Relaxed surfaces of Zr2Rh (I4/mmm)

Miller indices refer to the conventional cell with roughly a = 3.3 Å, c = 10.7 Å. A slab's termination, or an adsorbate's site, needn't be the most stable one. Unless it was free, the lattice is the bulk crystal's, which may come from another functional.

A (001) slab (2 Rh and 4 Zr atoms), relaxed in r2SCAN:
6
Lattice="3.302 0 0 0 3.302 0 0 0 23.5692" pbc="T T F"
Zr 0 0 7.562
Rh 1.651 1.651 8.943
Zr 0 0 10.727
Zr 1.651 1.651 12.843
Rh 0 0 14.627
Zr 1.651 1.651 16.008

A (001) slab with H added as an adsorbate (1 H, 8 Rh and 16 Zr atoms), relaxed in r2SCAN with the first 12 atoms held:
25
Lattice="6.604 0 0 0 6.604 0 0 0 23.5692" pbc="T T F"
Zr 0 0 6.312
Zr 3.302 0 6.312
Zr 0 3.302 6.312
Zr 3.302 3.302 6.312
Rh 1.651 1.651 7.693
Rh 4.953 1.651 7.693
Rh 1.651 4.953 7.693
Rh 4.953 4.953 7.693
Zr 0 0 9.477
Zr 3.302 0 9.477
Zr 0 3.302 9.477
Zr 3.302 3.302 9.477
Zr 1.651 1.655 11.61
Zr 4.953 1.66 11.555
Zr 1.651 4.949 11.61
Zr 4.953 4.944 11.555
Rh 0.05 0 13.307
Rh 3.252 0 13.307
Rh 0.076 3.302 13.408
Rh 3.226 3.302 13.408
Zr 4.953 1.685 14.634
Zr 4.953 4.919 14.634
Zr 1.651 1.546 14.909
Zr 1.651 5.058 14.909
H 1.651 0 16.234

A (001) slab with H added as an adsorbate (1 H, 8 Rh and 16 Zr atoms), relaxed in r2SCAN with the first 12 atoms held:
25
Lattice="6.604 0 0 0 6.604 0 0 0 23.5692" pbc="T T F"
Zr 0 0 6.312
Zr 3.302 0 6.312
Zr 0 3.302 6.312
Zr 3.302 3.302 6.312
Rh 1.651 1.651 7.693
Rh 4.953 1.651 7.693
Rh 1.651 4.953 7.693
Rh 4.953 4.953 7.693
Zr 0 0 9.477
Zr 3.302 0 9.477
Zr 0 3.302 9.477
Zr 3.302 3.302 9.477
Zr 1.654 1.654 11.585
Zr 4.95 1.654 11.585
Zr 1.654 4.95 11.585
Zr 4.95 4.95 11.585
Rh 0 0 13.331
Rh 3.302 0 13.341
Rh 0 3.302 13.341
Rh 3.302 3.302 13.332
Zr 1.668 1.669 14.747
Zr 4.936 1.669 14.747
Zr 1.669 4.936 14.748
Zr 4.935 4.936 14.748
H 0 0.008 15.212
